Relaxed structures: amorphous Y0.8Al0.2O0.91N0.39 on 4H-SiC

The learned potential PET-MAD made the insulator by melting and quenching. DFT then relaxed each cell, the stacks only partly.

A cell of the glass alone (Al9N18O42Y37), relaxed in r2SCAN:
106
Lattice="11.7104 0.1192 0.0169 0.1192 11.6016 0.2076 0.0169 0.2076 11.7556" pbc="T T T"
N 5.805 2.317 0.103
O 3.049 4.304 0.087
O 9.137 8.468 0.579
Y 0.807 4.605 0.856
Y 4.14 8.053 0.944
O 7.61 5.328 1.042
Y 2.281 10.791 0.971
O 2.681 1.531 1.058
O 11.532 1.962 1.215
Y 11.51 8.262 1.175
O 6.403 8.027 1.342
Y 9.626 0.982 1.539
Al 6.601 1.55 1.59
O 1.984 8.603 1.628
O 7.103 11.352 1.621
O 10.342 10.491 1.694
O 8.099 2.564 1.839
Y 4.101 3.056 1.763
O 4.257 10.281 1.983
Al 1.259 1.566 2.189
Y 8.338 9.475 2.324
O 10.951 4.687 2.401
Y 8.903 4.52 2.679
Y 6.19 6.276 2.74
N 5.494 1.704 3.049
N 1.434 11.381 3.073
O 4.721 4.601 3.226
O 10.447 8.262 3.412
N 1.754 2.769 3.499
N 4.39 7.522 3.468
O 1.258 6.129 3.575
Y 2.794 9.138 3.567
Y 5.558 11.12 3.601
Y 11.237 10.512 3.9
N 9.12 11.408 4.064
N 7.797 5.834 4.184
O 6.994 9.359 4.207
Al 0.087 7.265 4.25
Y 0.11 4.224 4.436
Y 3.276 5.851 4.444
Y 2.255 0.85 4.748
O 0.9 8.773 4.699
O 9.487 3.622 4.767
Y 5.184 3.067 4.933
Y 8.385 1.611 5.109
O 3.971 10.317 5.086
Al 8.03 10.415 5.263
O 10.98 6.324 5.363
Y 9.065 7.32 5.483
Al 8.192 4.668 5.619
Y 5.201 8.352 5.619
O 6.847 11.663 5.834
O 7.076 3.333 6.034
N 3.875 1.616 6.105
O 0.657 11.434 6.088
N 3.23 7.463 6.223
N 4.28 4.743 6.317
N 8.903 9.34 6.422
O 0.894 3.573 6.506
Y 1.92 9.225 6.683
O 9.598 1.115 6.756
N 8.21 5.826 7.069
Y 11.682 1.785 7.252
Y 3.13 3.178 7.44
Al 3.658 6.141 7.404
O 5.708 9.354 7.489
Y 10.523 10.53 7.468
Y 4.93 11.506 7.462
Y 6.313 4.763 8.07
N 0.389 9.013 8.149
O 3.204 10.167 8.217
O 5.103 6.625 8.319
Y 7.714 9.246 8.401
O 1.595 2.259 8.738
Y 0.444 4.398 8.661
Al 8.913 6.227 8.746
Y 8.749 1.532 8.844
O 10.517 2.922 8.766
O 2.529 5.592 8.783
O 10.617 5.854 8.846
O 11.278 0.285 8.894
O 8.824 10.93 9.057
O 7.131 2.94 9.298
Y 4.509 8.568 9.302
N 5.15 0.647 9.435
N 4.407 3.716 9.449
N 9.045 7.932 9.538
Y 1.441 10.501 9.626
Y 11.317 7.748 9.736
O 7.712 5.504 9.91
Al 5.574 2.345 9.97
Al 3.687 5.299 10.276
O 6.381 9.181 10.34
Y 11.419 1.882 10.579
Y 2.72 2.459 10.663
O 1.562 0.561 10.828
O 0.733 3.705 10.769
O 4.213 6.886 10.934
Y 9.806 10.474 11.04
N 9.278 1.306 11.091
N 11.803 9.612 11.105
O 3.711 9.828 11.142
Y 7.64 7.419 11.344
Y 7.723 3.751 11.366
Y 5.638 10.996 11.416
O 0.161 6.59 11.722

A cell of the glass alone (Al9N18O42Y37), relaxed in r2SCAN:
106
Lattice="11.5399 -0.0329 0.1128 -0.0329 11.8349 -0.0219 0.1128 -0.0219 11.4603" pbc="T T T"
O 5.473 3.309 0.063
O 4.194 6.145 0.157
N 8.47 3.356 0.293
N 10.118 0.735 0.447
Y 2.375 7.264 0.59
Y 0.289 9.874 0.767
O 6.789 6.158 0.881
O 4.452 8.622 1.015
Y 8.673 10.914 1.115
Y 5.281 1.188 1.176
Y 8.39 7.533 1.222
Al 6.062 9.414 1.482
O 11.242 3.888 1.583
O 1.734 11.304 1.593
Y 6.953 4.098 1.747
O 3.202 1.912 1.835
Y 9.853 2.123 2.236
N 1.114 8.232 2.194
N 5.502 11.02 2.173
Y 5.081 6.784 2.271
N 10.087 9.732 2.488
Y 3.406 10.036 2.526
O 3.136 5.603 2.639
O 9.838 6.807 2.732
N 6.925 8.433 2.818
O 5.899 2.481 2.902
O 8.759 0.277 3.097
Al 10.982 8.233 3.14
Y 3.919 3.502 3.245
O 8.622 3.719 3.321
Y 10.587 4.793 3.457
Y 1.62 0.887 3.569
O 5.746 5.117 3.553
O 3.777 8.205 3.839
Y 1.962 6.905 3.916
O 11.229 2.444 3.963
Al 9.853 10.965 3.994
Y 6.781 11.033 4.158
O 2.949 11.128 4.396
Y 8.482 8.174 4.479
O 0.699 5.219 4.678
N 2.936 2.223 4.785
N 10.791 8.08 4.934
N 11.306 11.71 4.943
Y 7.383 2.964 5.065
N 8.623 10.276 5.308
O 6.587 0.993 5.508
Al 10.781 1.612 5.512
Y 5.376 6.122 5.468
Y 4.363 0.657 5.694
Y 3.268 9.317 5.796
O 5.343 10.338 5.754
Y 1.763 3.759 5.986
O 7.235 7.282 6.007
O 1.88 7.556 5.996
O 9.147 2.04 6.121
N 3.654 4.941 6.377
O 9.69 4.982 6.549
Y 11.309 6.488 6.474
Y 10.951 9.688 6.509
N 6.427 4.347 6.696
N 0.287 2.316 6.811
O 4.523 7.786 6.774
Y 8.23 0.201 7.232
Y 1.245 0.389 7.288
Y 6.326 8.962 7.283
O 1.604 9.984 7.304
Y 7.917 5.761 7.524
Al 4.842 4.308 7.642
N 3.452 0.303 7.662
Y 2.893 6.516 7.67
O 10.465 11.475 7.692
N 0.895 5.492 7.975
Y 10.35 3.436 8.051
O 10.459 7.903 8.13
N 7.774 10.264 8.523
O 6.302 0.955 8.616
O 4.599 2.966 8.827
O 7.154 7.367 8.849
Al 4.502 1.144 8.872
O 4.598 5.569 8.983
O 8.335 4.41 9.202
Y 2.857 10.294 9.233
O 9.126 1.654 9.306
O 4.876 9.255 9.281
Y 8.821 8.64 9.552
Y 6.862 2.815 9.722
Y 11.599 6.599 9.767
Y 10.56 11.627 9.799
O 1.165 11.716 9.759
Y 6.298 10.931 10.048
O 10.877 4.268 10.217
Y 5.653 7.416 10.415
N 4.194 0.339 10.548
O 1.642 8.605 10.539
Y 3.779 4.266 10.653
Al 9.227 4.716 10.717
O 9.507 6.504 10.84
O 1.895 3.049 10.899
O 10.176 9.795 10.944
Al 8.937 1.69 11.085
O 1.426 5.656 11.157
O 7.386 0.758 11.366
Al 0.588 4.109 11.369
N 7.289 9.223 11.438
Y 2.263 1.018 11.466

A cell of the glass alone (Al9N18O42Y37), relaxed in r2SCAN:
106
Lattice="11.4069 0.0914 -0.1785 0.0914 11.9428 -0.0599 -0.1785 -0.0599 11.7204" pbc="T T T"
N 5.727 4.231 0.047
N 7.805 2.06 0.183
Y 1.108 5.707 0.244
N 7.186 10.613 0.327
N 10.397 6.505 0.468
O 1.824 7.918 0.638
Y 2.779 0.595 0.668
O 11.259 3.497 0.789
N 9.648 11.728 0.755
Al 8.908 10.034 0.891
N 3.69 10.238 1.114
O 4.815 6.947 1.404
Y 11.219 8.487 1.631
O 5.097 1.011 1.709
O 8.183 4.755 1.668
N 1.013 1.029 1.833
Y 10.083 1.603 1.787
Y 4.063 4.846 1.752
Y 5.662 10.942 1.926
Y 6.861 2.919 2.012
O 3.34 2.768 2.095
Y 3.258 8.294 2.245
Y 6.944 6.675 2.342
O 1.9 5.255 2.386
Y 10.09 5.366 2.479
N 9.25 9.264 2.532
Y 1.327 3.083 2.886
Al 4.211 1.628 3.128
O 5.852 4.914 3.108
O 11.17 7.123 3.235
O 1.518 9.35 3.224
O 8.217 1.633 3.289
Y 1.417 11.511 3.397
Y 8.87 11.221 3.561
O 3.522 0.224 3.929
O 5.9 7.938 3.891
O 10.706 0.254 3.967
O 5.384 2.528 4.047
O 8.601 6.349 4.004
O 6.619 11.323 3.992
N 11.148 4.275 4.139
O 3.126 7.274 4.297
Y 1.22 6.015 4.612
Al 5.635 4.205 4.702
Y 9.774 8.149 4.666
O 2.136 2.409 4.842
Al 4.784 7.057 4.966
Y 7 1.423 5.326
Y 6.546 9.648 5.359
Y 2.306 9.062 5.466
N 8.844 10.047 5.525
O 7.129 3.681 5.57
O 1.672 11.116 5.604
Y 8.906 4.962 5.805
N 4.778 5.398 5.79
O 0.458 8.143 5.753
Y 3.031 0.867 6.082
Y 10.994 11.854 6.131
Y 0.539 3.268 6.214
O 4.591 8.401 6.166
O 5.289 1.914 6.828
O 8.701 0.908 6.854
N 1.348 5.272 6.9
O 9.877 7.015 6.98
O 0.968 1.299 7.197
O 7.45 5.864 7.3
N 6.248 10.693 7.295
N 10.062 3.776 7.354
Y 3.278 6.197 7.397
Y 6.031 4.264 7.654
Y 8.472 10.668 7.749
O 2.404 8.453 7.789
Y 0.194 8.498 7.938
Al 8.466 7.02 8.066
Y 4.429 9.534 8.056
N 10.981 10.758 8.154
N 3.516 11.626 8.212
Y 11.184 5.387 8.39
Y 5.439 0.574 8.471
O 7.91 8.6 8.52
Y 9.153 2.199 8.624
N 4.403 5.128 8.925
Y 1.457 0.313 9.079
O 7.428 3.5 9.433
O 9.126 6.345 9.583
O 8.282 11.907 9.703
O 0.181 7.283 9.819
O 10.766 1.559 10.066
O 5.06 1.991 10.058
O 4.758 8.54 10.056
Y 3.526 3.556 10.262
O 0.609 4.188 10.281
Y 7.066 8.883 10.535
Y 10.542 11.15 10.489
Al 10.091 7.463 10.65
O 1.979 1.915 10.75
Al 6.409 2.83 10.807
Y 4.917 6.303 10.895
O 1.423 10.99 10.858
Y 2.696 9.268 11.031
Al 0.339 2.647 11.129
N 9.542 9.125 11.159
Y 8.222 5.111 11.271
Al 7.818 0.225 11.542
O 3.023 5.265 11.505
O 7.002 6.929 11.561

A cell of the glass alone (Al9N18O42Y37), relaxed in r2SCAN:
106
Lattice="11.7308 -0.0903 -0.0761 -0.0903 11.4557 -0.0826 -0.0761 -0.0826 11.6974" pbc="T T T"
N 2.203 6.931 0.023
Y 6.474 8.143 -0.001
N 8.429 6.962 0.2
O 0.362 10.807 0.432
Y 9.285 9.354 0.535
Y 11.139 3.484 0.675
O 9.066 4.257 0.72
Al 1.645 5.395 0.794
Y 0.663 8.578 0.823
Y 5.736 -0.026 0.863
Y 8.486 1.856 1.016
O 1.109 2.028 1.029
O 3.135 4.312 0.975
N 5.005 6.907 1.09
Al 3.357 7.605 1.273
O 2.818 9.334 1.322
O 7.135 9.703 1.446
Y 5.421 4.781 1.74
O 9.378 11.3 1.673
Y 9.821 6.277 1.942
N 0.242 5.367 1.996
N 10.587 8.423 2.114
Y 11.553 0.476 2.282
O 3.629 0.282 2.383
O 6.909 0.959 2.461
O 10.226 2.404 2.478
Y 2.672 2.593 2.491
O 2.797 7.16 2.87
Al 2.823 10.141 2.893
O 4.815 3.052 3.072
Y 7.969 10.57 3.335
N 1.074 10.299 3.496
O 5.913 5.666 3.817
Al 11.166 9.022 3.803
O 9.103 5.537 3.851
Y 5.148 1.085 3.98
O 0.994 1.587 4.042
Y 1.378 5.958 4.028
O 2.532 4.067 4.087
Y 4.646 7.526 4.127
O 3.973 9.654 4.156
Y 9.98 3.597 4.379
O 0.16 7.731 4.82
N 9.743 9.818 4.791
Al 1.723 0.137 4.851
Y 4.635 4.278 4.933
O 6.699 -0.006 5.003
Y 7.577 6.217 5.259
N 6.714 8.459 5.441
N 3.256 0.987 5.547
N 3.181 6.687 5.602
Y 1.506 2.947 5.748
N 11.618 4.465 5.673
O 9.766 1.837 5.827
O 5.666 2.436 5.838
Y 1.876 8.622 6.109
Al 8.468 9.221 6.142
Y 5.228 10.128 6.171
O 0.925 10.833 6.184
Y 7.701 1.39 6.431
O 8.643 4.182 6.42
Y 10.642 -0.102 6.594
Y 10.866 6.709 6.579
O 3.383 3.58 6.739
Al 4.204 1.987 6.796
N 5.918 5.625 6.886
N 8.836 7.596 7.169
N 8.411 10.901 7.151
O 3.264 9.8 7.292
O 0.443 2.008 7.52
Y 10.65 3.542 7.484
Y 3.757 5.614 7.477
N 0.61 7.976 7.81
Y 6.649 7.65 7.874
Y 7.24 4.273 8.034
Y 2.15 0.163 8.055
N 5.826 9.645 8.224
O 4.142 1.272 8.375
O 7.078 2.098 8.454
O 10.921 5.473 8.498
O 11.311 10.65 8.572
O 3.038 6.795 9.08
Al 0.328 9.2 9.132
Y 7.346 10.873 9.12
Y 3.954 8.929 9.255
O 3.914 3.949 9.598
O 8.27 5.269 9.6
Y 9.363 7.226 9.604
Y 0.917 6.476 9.682
O 5.57 7.237 9.807
O 1.927 9.882 9.766
O 1.655 1.046 10.091
Y 5.55 2.336 10.147
O 8.213 9.17 10.196
Y 11.407 0.368 10.456
N 11.251 8.121 10.468
Y 4.24 5.784 10.745
Y 2.446 2.884 10.792
O 0.869 4.436 11.005
O 6.966 0.814 11.144
O 4.599 9.934 11.138
O 10.021 1.762 11.195
Al 7.869 5.098 11.345
N 6.227 4.2 11.442
Y 2.579 11.083 11.545
O 4.06 1.434 11.594

A cell of the glass alone (Al9N18O42Y37), relaxed in r2SCAN:
106
Lattice="11.6574 0.4828 0.002 0.4828 11.5775 -0.1391 0.002 -0.1391 11.7246" pbc="T T T"
N 8.887 1.077 0.147
Y 11.619 4.516 0.254
Y 9.305 7.21 0.28
Y 4.725 10.702 0.384
O 3.371 1.554 0.468
Al 8.842 2.877 0.532
Y 2.307 6.889 0.49
Y 5.586 7.71 0.541
O 9.44 9.326 0.644
O 0.839 10.762 0.628
O 7.332 6.374 0.766
O 7.221 3.65 0.86
Y 5.719 2.018 0.966
O 6.663 9.644 1.028
N 0.441 2.2 1.429
O 0.622 7.922 1.479
O 2.081 4.931 1.604
N 3.825 8.206 1.784
N 10.218 5.845 1.943
Y 10.66 0.949 1.971
O 9.325 3.078 2.27
Y 1.942 9.554 2.341
O 3.87 11.204 2.315
O 4.308 3.19 2.412
Y 8.072 5.11 2.474
Y 2.325 1.644 2.602
O 6.559 1.129 2.753
Y 7.78 10.251 2.835
Y 10.998 7.642 3.282
O 0.761 0.1 3.37
O 9.624 11.556 3.443
Y 11.322 4.17 3.475
Y 3.14 4.899 3.5
N 9.017 8.475 3.925
Y 8.379 1.962 4.017
Y 4.753 8.24 3.959
Al 4.412 11.021 4.018
O 1.776 3.291 4.073
Y 5.307 2.28 4.238
O 7.144 3.924 4.182
N 0.434 9.116 4.216
N 6.044 10.178 4.351
N 6.444 6.788 4.617
N 3.079 9.849 4.687
Al 1.389 10.708 4.673
O 10.236 2.867 4.761
O 3.286 6.825 4.822
O 11.759 6.055 4.88
N 3.646 1.029 5.048
Al 6.195 5.055 5.144
Y 10.112 10.158 5.229
N 4.459 4.198 5.322
Al 7.884 7.882 5.281
O 6.935 1.464 5.647
Y 1.599 7.999 5.869
Y 2.683 2.804 6.14
O 0.731 0.031 6.295
O 8.213 9.443 6.362
Y 6.824 11.051 6.451
Al 0.419 5.075 6.646
Y 10.752 2.158 6.703
Y 4.065 6.016 6.706
Y 3.38 11.187 6.745
O 10.224 11.737 6.812
O 8.257 6.987 6.87
O 6.354 4.922 6.965
O 11.21 8.985 6.967
N 1.973 6.035 7.231
N 0.655 3.291 7.257
Y 6.996 2.747 7.386
O 2.223 9.408 7.526
O 10.843 6.208 7.784
Al 6.977 6.315 7.813
N 2.97 1.567 8.034
N 9.02 2.92 8.015
O 5.21 10.201 7.967
Y 11.851 10.866 7.996
O 5.569 7.377 8.055
Y 9.509 8.337 8.183
O 6.336 0.987 8.357
Al 1.322 2.213 8.687
Y 9.614 4.774 8.942
Al 6.047 8.9 8.91
N 0.081 0.842 9.181
Y 0.831 6.4 9.21
O 7.605 5.693 9.332
Y 3.228 9.051 9.389
O 7.704 9.103 9.36
Y 4.553 1.029 9.575
O 10.289 10.458 9.626
Y 9.577 1.446 9.705
O 10.437 7.417 10.185
O 3.411 10.963 10.33
O 1.638 2.739 10.377
N 1.636 8.092 10.414
O 5.146 8.747 10.46
O 5.134 3.005 10.62
O 1.436 5.209 10.846
N 9.696 3.738 10.935
Y 6.441 4.734 10.945
Y 8.232 10.546 11.086
Y 1.304 0.722 11.219
O 5.8 0.145 11.304
Y 11.447 9.448 11.331
O 4.524 5.68 11.528
Y 3.175 3.721 11.6

A cell of the glass alone (Al9N18O42Y37), relaxed in r2SCAN:
106
Lattice="11.4758 0.0182 -0.0713 0.0182 11.8658 -0.1467 -0.0713 -0.1467 11.5914" pbc="T T T"
O 2.536 9.148 -0.116
Al 5.423 6.085 0.05
O 10.938 9.534 0.102
O 6.383 4.59 0.163
Y 9.964 2.732 0.333
O 5.625 0.81 0.603
O 2.479 0.079 0.758
Y 6.685 8.854 0.812
Y 9.916 11.491 0.773
O 8.395 1.286 0.943
N 3.063 3.155 0.927
N 11.449 1.262 0.954
Y 1.261 10.315 1.245
Y 3.244 7.612 1.343
O 4.73 9.565 1.389
O 8.117 10.314 1.536
O 8.264 7.222 1.569
O 1.992 5.86 1.876
N 5.188 6.461 1.926
Y 11.259 5.393 2.135
O 9.28 4.101 2.194
Y 7.205 4.846 2.233
Y 1.793 1.804 2.395
Y 9.492 8.845 2.479
Y 6.872 1.069 2.607
Y 3.935 4.342 2.603
O 11.003 10.431 2.685
O 2.175 8.967 2.775
O 0.496 3.566 3.095
N 6.097 3.228 3.287
O 10.772 7.217 3.336
Y 4.051 10.265 3.311
O 2.653 0.123 3.69
Al 5.406 6.891 3.764
Y 10.136 2.713 4.032
O 3.069 2.996 4.033
N 5.744 11.658 3.96
O 7.057 6.182 4.06
O 8.683 0.938 4.192
Y 0.885 8.435 4.388
N 4.882 8.466 4.571
O 4.474 5.62 4.738
N 8.911 9.183 4.659
Y 10.385 11.34 4.653
Y 9.076 6.698 4.887
Y 6.694 9.846 4.935
N 0.22 1.277 4.952
Y 4.461 1.449 4.989
O 10.515 4.766 5.039
Y 1.51 4.238 5.058
Al 1.714 0.196 5.2
Y 6.26 4.33 5.333
O 1.58 6.608 5.375
O 0.99 10.427 5.41
Y 7.816 0.972 6.317
Y 3.598 7.089 6.295
O 9.488 2.626 6.389
N 2.994 0.447 6.539
N 5.904 2.461 6.6
Al 9.758 4.342 6.609
N 8.06 5.085 6.594
O 10.006 7.461 6.72
O 7.17 10.846 6.727
N 1.72 3.122 6.859
Y 9.043 9.56 7.009
N 9.877 11.754 7.011
Y 11.36 1.738 7.245
O 2.172 8.536 7.301
Y 0.537 6.961 7.539
O 7.445 8.218 7.675
Y 2.317 10.693 7.704
Y 3.472 2.222 8.031
N 10.966 4.831 7.991
N 2.412 5.787 8.11
Al 1.371 4.264 8.229
Y 8.644 6.524 8.189
O 4.764 6.912 8.254
Y 6.861 3.518 8.504
O 10.559 9.592 8.716
Al 10.451 11.358 8.765
O 0.678 0.063 8.964
Y 5.901 8.624 9.031
O 4.824 3.969 9.081
Al 3.954 5.501 9.063
O 3.887 9.781 9.121
Al 10.403 4.208 9.645
O 8.585 4.656 9.564
Y 2.676 7.929 9.584
O 6.627 1.864 9.749
N 1.891 3.246 9.663
O 0.579 7.543 9.682
O 10.484 2.449 9.76
O 3.579 0.916 9.917
O 9.294 7.52 10.122
Al 10.714 8.556 10.143
O 9.418 11.589 10.182
O 6.286 10.055 10.643
Y 1.406 1.336 10.708
Y 7.28 0.174 10.788
O 6.434 7.121 10.792
N 3.671 6.126 10.852
Y 4.103 10.882 11.141
Y 4.782 2.462 11.152
Y 1.868 4.643 11.375
N 10.807 4.813 11.437
Y 8.664 5.97 11.361
